Relaxed structures: P-3m1 Ag2F(01-11) on Fm-3m Cu(110)

3 cells of Ag2F(01-11) on 6 of Cu(110), with [10-1-1] along [1-1-4]; the film is strained by −1.3% and −1.9% in the plane and +2.3% along its normal. The learned potential PET-MAD placed the film on the substrate, for up to three pairs of terminations. DFT then relaxed up to 6 Å on each side of the interface, with the rest of the substrate held and the rest of the film rigid, and the same atoms of each slab alone.

The interface (30 Ag, 60 Cu and 15 F atoms), relaxed in r2SCAN+rVV10:
105
Lattice="2.5239 7.1388 0 -7.5718 0 0 0 0 38.4" pbc="T T F"
Cu -6.306 1.783 7.648
Cu -3.782 1.783 7.648
Cu -1.258 1.783 7.648
Cu -3.782 5.352 7.648
Cu -1.258 5.352 7.648
Cu 1.266 5.352 7.648
Cu -5.044 3.568 8.783
Cu -2.52 3.568 8.783
Cu 0.004 3.568 8.783
Cu -5.044 7.137 8.783
Cu -2.52 7.137 8.783
Cu 0.004 7.137 8.783
Cu -6.305 1.785 10.08
Cu -3.781 1.785 10.08
Cu -1.257 1.785 10.08
Cu -3.781 5.354 10.08
Cu -1.257 5.354 10.08
Cu 1.267 5.354 10.08
Cu -7.57 0 11.315
Cu -5.047 0 11.315
Cu -2.523 0 11.315
Cu -5.046 3.569 11.315
Cu -2.523 3.569 11.315
Cu 0.001 3.569 11.315
Cu -6.31 1.785 12.554
Cu -3.786 1.785 12.554
Cu -1.262 1.785 12.554
Cu -3.786 5.354 12.554
Cu -1.262 5.354 12.554
Cu 1.262 5.354 12.554
Cu -5.051 0.003 13.821
Cu -2.53 0.004 13.825
Cu -5.055 3.567 13.821
Cu -2.527 3.567 13.847
Cu -0.003 3.566 13.828
Cu -0.005 0.003 13.851
Cu -6.321 1.783 15.095
Cu -3.793 1.79 15.09
Cu -1.272 1.784 15.101
Cu -3.796 5.354 15.081
Cu -1.271 5.352 15.084
Cu 1.254 5.36 15.083
Cu -5.061 0.007 16.317
Cu -2.538 0.004 16.332
Cu -5.065 3.563 16.319
Cu -0.016 3.567 16.339
Cu -0.021 0.012 16.389
Cu -2.53 3.566 16.378
Cu -6.372 1.769 17.628
Cu -3.772 1.805 17.611
Cu -3.805 5.356 17.601
Cu -1.297 5.351 17.603
Cu 1.253 5.361 17.592
Cu -1.28 1.794 17.69
Cu -5.071 0.055 18.737
Cu -5.088 3.517 18.735
Cu 0.031 3.646 18.787
Cu -0.074 7.097 18.76
Cu -2.528 3.626 18.866
Cu 2.471 7.06 18.872
Ag -3.822 1.751 20.431
Ag -6.605 1.811 20.478
F -3.267 4.14 20.736
F -4.928 6.557 20.85
F -1.463 1.765 21.064
Ag -0.858 4.118 21.114
Ag -5.695 4.319 21.063
Ag -2.499 6.453 21.144
Ag 0.25 6.66 21.224
F -3.304 2.378 23.22
Ag -0.85 2.283 23.346
Ag -5.665 2.436 23.269
F -4.935 4.774 23.305
Ag -4.21 7.068 23.334
Ag -2.544 4.645 23.382
F 0.973 7.12 23.448
Ag -3.984 0.113 23.53
Ag 0.222 4.825 23.543
Ag -0.815 0.501 25.736
Ag -2.497 2.881 25.736
Ag -4.18 5.26 25.736
F -3.238 0.612 25.784
Ag -5.656 0.725 25.82
F -4.92 2.992 25.784
Ag 0.234 3.105 25.82
F 0.969 5.371 25.784
Ag -1.449 5.485 25.82
Ag -2.497 1.138 28.14
Ag -4.179 3.518 28.14
Ag 1.71 5.897 28.14
F -4.915 1.216 28.172
Ag 0.286 1.324 28.204
F 0.974 3.595 28.172
Ag -1.397 3.703 28.204
F -0.709 5.975 28.172
Ag -3.08 6.083 28.204
Ag -4.093 1.799 30.542
Ag -5.775 4.178 30.542
Ag 0.114 6.558 30.542
Ag -1.288 1.995 30.572
Ag -2.97 4.374 30.572
Ag -4.653 6.754 30.572
F -6.471 1.901 30.802
F -0.582 4.28 30.802
F -2.265 6.66 30.802

The strained slab of P-3m1 Ag2F(01-11) alone (30 Ag and 15 F atoms), relaxed in r2SCAN+rVV10:
45
Lattice="2.5239 7.1388 0 -7.5718 0 0 0 0 24" pbc="T T F"
F -1.694 1.706 7.023
F -3.377 4.085 7.022
F -5.059 6.465 7.019
Ag -6.868 1.616 7.244
Ag -0.979 3.996 7.243
Ag -2.661 6.375 7.244
Ag -4.063 1.815 7.304
Ag -5.745 4.196 7.303
Ag 0.144 6.575 7.302
F -1.568 0.01 9.647
Ag -0.864 2.288 9.593
F -3.252 2.389 9.648
Ag -2.546 4.667 9.593
F -4.934 4.769 9.647
Ag -4.228 7.047 9.594
Ag -3.994 0.082 9.656
Ag -5.678 2.463 9.657
Ag 0.213 4.842 9.656
Ag -0.809 0.516 11.97
F -3.232 0.627 12.018
Ag -2.492 2.896 11.97
F -4.915 3.007 12.018
Ag -4.175 5.276 11.97
F 0.974 5.387 12.018
Ag -5.65 0.741 12.054
Ag 0.239 3.121 12.054
Ag -1.444 5.5 12.054
F -4.91 1.231 14.407
Ag -2.491 1.153 14.374
Ag 0.291 1.339 14.438
Ag -4.174 3.533 14.374
F 0.979 3.611 14.407
Ag -1.392 3.719 14.438
Ag 1.715 5.913 14.374
F -0.704 5.99 14.407
Ag -3.074 6.098 14.438
Ag -4.087 1.814 16.776
Ag -1.283 2.01 16.806
Ag -5.77 4.194 16.776
Ag -2.965 4.39 16.806
Ag 0.119 6.573 16.776
Ag -4.648 6.769 16.806
F -6.466 1.916 17.036
F -0.577 4.296 17.036
F -2.26 6.675 17.036
